Relaxed structures from a DFT study of an O vacancy holding one H in amorphous In-Ga-Zn oxide (In:Ga:Zn = 3:1:1)

They can include metastable forms and reference structures, such as a clean host or a free molecule. Learned potentials proposed many of the starting structures, and made any amorphous part.

A periodic cell (Ga14HIn42O97Zn14, charge +1), relaxed in r2SCAN:
168
Lattice="13.0071 0 0 0 13.0071 0 0 0 13.0071" pbc="T T T"
O 3.282 1.488 0.1
O 3.23 5.79 0.103
O 2.262 8.403 0.069
O 8.094 8.319 0.225
O 6.131 10.388 0.246
O 3.455 11.102 0.199
O 11.86 0.9 0.332
O 10.33 5.734 0.525
Zn 11.441 10.296 0.499
Ga 11.663 7.058 0.626
Ga 5.048 5.969 0.658
O 6.954 5.461 0.789
Ga 1.804 6.737 0.754
O 8.922 0.536 0.899
Ga 8.102 2.144 0.868
In 12.742 2.604 0.994
In 3.308 3.435 1
In 1.675 10.206 0.975
O 1.301 3.906 1.182
O 1.475 12.479 1.284
O 5.433 7.666 1.403
O 12.117 8.729 1.365
Ga 4.856 10.899 1.411
O 6.337 2.203 1.502
Ga 3.101 0.369 1.605
Zn 10.599 0.408 1.816
In 7.532 7.281 1.943
O 11.545 11.696 2.046
O 4.56 4.771 2.106
O 8.693 3.345 2.227
O 4.727 12.602 2.197
O 11.801 3.768 2.42
In 6.63 4.136 2.41
In 10.113 5.045 2.478
O 12.002 6.547 2.65
O 1.848 6.661 2.573
O 3.512 2.032 2.673
O 0.979 9.916 2.909
O 4.204 10.043 2.887
In 0.424 5.078 3.035
O 9.229 6.88 2.979
O 0.356 1.615 3.115
In 0.438 12.268 3.15
Ga 12.473 8.322 3.158
In 5.564 1.303 3.252
O 6.599 5.985 3.494
O 7.519 9.224 3.535
In 3.513 5.808 3.565
Zn 10.7 11.064 3.605
O 10.443 1.161 3.687
O 2.369 12.96 3.66
Ga 2.06 1.916 3.861
O 2.099 4.139 3.941
In 5.511 8.672 3.991
O 7.268 0.306 4.083
O 11.114 9.247 4.091
In 8.697 2.317 4.182
Zn 2.196 8.994 4.196
In 11.862 2.698 4.268
O 6.618 3.07 4.297
In 3.845 11.669 4.406
O 9.939 4.112 4.473
O 3.695 7.763 4.458
In 9.309 8.243 4.51
In 7.404 11.233 4.585
O 12.291 11.818 4.829
O 0.407 8.126 4.896
O 9.415 11.49 4.953
O 12.578 4.635 5.066
O 4.772 0.561 5.164
O 5.509 10.493 5.176
In 6.398 5.146 5.348
Zn 10.831 0.079 5.433
O 4.29 5.206 5.395
O 2.389 10.549 5.392
O 1.951 2.049 5.684
Ga 10.876 5.183 5.679
O 10.446 6.952 5.747
In 12.619 9.979 5.733
O 6.153 7.414 5.83
In 2.163 4.301 6.041
O 11.851 1.76 6.127
In 6.831 0.841 6.183
O 8.75 1.656 6.18
O 8.602 9.041 6.383
In 4.034 7.07 6.523
O 2.047 6.351 6.591
In 3.614 1.285 6.802
Ga 0.612 7.423 6.781
O 7.173 11.84 6.828
O 7.068 4.327 7.057
In 9.204 11.111 7.14
Zn 0.425 1.852 7.217
Ga 7.303 7.927 7.164
O 11.074 9.992 7.178
Zn 5.386 10.561 7.154
O 10.447 4.467 7.341
O 0.748 9.165 7.342
O 3.615 3.45 7.358
O 10.555 12.755 7.433
In 2.357 10.528 7.499
In 10.301 1.926 7.639
In 10.337 7.968 7.601
O 3.829 8.964 7.644
O 4.036 12.052 7.626
O 5.619 1.57 7.738
O 0.852 3.902 7.678
O 0.878 12.003 7.892
O 12.284 6.819 7.984
O 8.493 6.853 8.043
Zn 12.015 11.628 8.146
O 5.054 6.203 8.226
O 2.057 1.42 8.311
In 5.425 3.977 8.315
O 6.383 9.116 8.274
In 12.116 4.54 8.564
In 8.514 4.841 8.568
O 12.018 2.341 8.945
In 5.388 0.025 9.114
O 9.246 2.946 9.076
In 2.276 3.324 9.107
O 8.797 10.867 9.192
In 4.717 7.929 9.302
Ga 7.213 10.146 9.629
In 1.732 12.897 9.629
O 10.32 8.425 9.655
O 6.909 4.031 9.85
O 4.197 3.351 9.974
O 11.999 11.05 9.98
O 5.74 11.19 9.954
O 3.034 6.837 10.172
In 12.121 7.448 10.229
O 2.157 10.893 10.232
O 11.882 5.399 10.421
Zn 10.264 10.368 10.383
O 3.747 0.178 10.5
In 8.109 2.075 10.496
O 0.808 8.567 10.566
O 6.341 1.075 10.709
Ga 0.442 10.36 10.773
O 9.77 0.792 10.867
In 11.651 1.634 10.94
O 1.815 4.162 10.914
O 8.894 5.655 10.9
O 7.383 8.852 10.893
O 0.472 0.63 11.063
In 3.723 5.122 11.139
O 4.243 9.02 11.09
In 4.047 11.16 11.233
Ga 2.486 8.18 11.261
In 9.13 7.676 11.417
In 4.633 1.915 11.56
O 5.546 6.418 11.744
Zn 0.252 4.715 11.795
In 7.087 4.845 11.769
Zn 10.391 4.741 11.863
H 7.722 11.786 11.869
O 11.101 7.892 12.038
O 11.819 3.377 12.154
Zn 9.132 12.595 12.199
O 8.25 3.119 12.316
O 9.98 10.71 12.341
In 5.93 8.447 12.436
O 4.886 3.823 12.502
O 0.206 10.776 12.566
Zn 8.068 10.303 12.767
Zn 0.318 12.762 12.755
O 0.248 6.294 12.93

A periodic cell (Ga14HIn42O97Zn14, charge +1), relaxed in HSE06:
168
Lattice="13.0071 0 0 0 13.0071 0 0 0 13.0071" pbc="T T T"
O 3.325 1.53 0.071
O 3.219 5.835 0.101
O 2.248 8.445 0.055
O 8.102 8.272 0.224
O 6.172 10.367 0.248
O 3.525 11.155 0.195
O 11.864 0.908 0.344
O 10.343 5.719 0.539
Ga 5.047 5.946 0.634
Ga 11.661 7.04 0.619
Zn 11.463 10.268 0.554
O 6.945 5.428 0.779
Ga 1.803 6.786 0.759
O 8.927 0.549 0.903
Ga 8.089 2.142 0.873
In 1.754 10.279 0.94
In 12.736 2.598 1
In 3.304 3.438 1.019
O 1.299 3.88 1.187
O 1.508 12.553 1.262
O 5.452 7.64 1.369
Ga 4.927 10.936 1.404
Ga 3.141 0.394 1.541
O 6.33 2.2 1.521
O 12.087 8.667 1.461
Zn 10.602 0.407 1.829
In 7.522 7.233 1.922
O 4.542 4.784 2.109
O 11.54 11.688 2.061
O 8.679 3.341 2.231
O 4.74 12.634 2.18
O 11.791 3.732 2.422
In 6.615 4.125 2.406
In 10.107 5.026 2.487
O 1.809 6.662 2.569
O 3.485 2.012 2.667
O 11.941 6.431 2.689
O 1.107 10.088 2.854
O 4.309 10.081 2.881
In 0.43 5.03 3.025
O 9.203 6.866 2.985
O 0.349 1.598 3.145
In 0.475 12.203 3.137
Ga 12.3 8.162 3.233
In 5.563 1.305 3.268
O 6.614 5.955 3.487
In 3.488 5.834 3.551
O 7.514 9.239 3.577
Zn 10.691 11.039 3.608
O 10.43 1.161 3.702
O 2.361 12.93 3.707
Ga 2.055 1.822 3.873
O 2.105 4.193 3.954
In 5.515 8.707 4.023
O 7.252 0.291 4.098
Zn 2.16 9.017 4.142
O 11.023 9.207 4.116
In 8.694 2.321 4.189
In 11.857 2.678 4.27
O 6.612 3.061 4.287
O 3.694 7.785 4.423
In 3.871 11.67 4.385
O 9.921 4.104 4.474
In 9.221 8.204 4.538
In 7.413 11.239 4.608
O 0.365 8.142 4.83
O 12.294 11.773 4.817
O 9.417 11.481 4.972
O 12.549 4.604 5.061
O 4.766 0.563 5.162
O 5.527 10.513 5.199
In 6.365 5.139 5.327
Zn 10.851 0.058 5.427
O 4.277 5.239 5.381
O 2.469 10.523 5.367
O 1.981 2.07 5.683
Ga 10.861 5.168 5.675
O 10.421 6.938 5.748
In 12.532 9.937 5.716
O 6.147 7.423 5.827
In 2.193 4.31 6.035
O 11.851 1.751 6.134
In 6.839 0.832 6.189
O 8.744 1.653 6.174
O 8.586 9.016 6.419
In 4.02 7.099 6.493
O 2.038 6.368 6.55
In 3.628 1.294 6.802
Ga 0.606 7.42 6.777
O 7.195 11.844 6.839
O 7.026 4.345 7.037
In 9.211 11.101 7.15
Zn 0.44 1.895 7.198
Ga 7.273 7.915 7.191
O 11.056 9.959 7.197
Zn 5.394 10.589 7.168
O 0.746 9.172 7.258
O 3.629 3.462 7.361
O 10.447 4.495 7.358
In 2.359 10.53 7.429
O 10.575 12.73 7.435
In 10.305 1.881 7.636
In 10.304 7.939 7.608
O 3.803 8.959 7.642
O 4.032 12.05 7.644
O 5.612 1.546 7.72
O 0.868 3.919 7.677
O 0.907 11.957 7.941
O 8.469 6.826 8.045
O 12.283 6.832 7.971
O 5.026 6.238 8.201
Zn 12.032 11.592 8.165
O 2.061 1.423 8.31
In 5.412 4.046 8.325
O 6.363 9.109 8.305
In 8.503 4.806 8.509
In 12.125 4.548 8.554
O 11.989 2.374 8.945
O 9.164 2.889 8.993
In 5.384 0.042 9.117
In 2.293 3.325 9.094
O 8.802 10.848 9.188
In 4.68 7.943 9.288
Ga 7.213 10.153 9.64
In 1.762 12.892 9.633
O 10.317 8.39 9.66
O 6.916 4.082 9.831
O 4.203 3.398 9.973
O 11.994 11.013 9.994
O 5.756 11.218 9.956
O 3.034 6.86 10.188
In 12.123 7.46 10.226
O 2.15 10.922 10.345
O 11.916 5.416 10.405
Zn 10.256 10.35 10.401
O 3.76 0.195 10.495
In 8.123 2.072 10.5
O 0.804 8.58 10.562
O 6.335 1.119 10.683
Ga 0.435 10.369 10.814
O 9.793 0.828 10.886
In 11.672 1.648 10.929
O 1.817 4.178 10.879
O 8.918 5.656 10.931
O 7.425 8.893 10.926
O 0.454 0.604 11.034
O 4.259 9.034 11.082
In 3.698 5.144 11.154
In 4.072 11.176 11.224
Ga 2.489 8.216 11.255
In 9.144 7.665 11.431
In 4.652 1.962 11.541
O 5.557 6.416 11.731
Zn 0.271 4.725 11.793
In 7.107 4.865 11.751
H 7.748 11.797 11.839
Zn 10.427 4.757 11.865
O 11.116 7.892 12.045
O 11.844 3.377 12.144
Zn 9.166 12.598 12.21
O 8.195 3.103 12.31
In 5.95 8.436 12.431
O 9.999 10.694 12.369
O 4.846 3.858 12.512
O 0.201 10.773 12.608
Zn 8.092 10.283 12.752
Zn 0.309 12.771 12.753
O 0.253 6.293 12.954
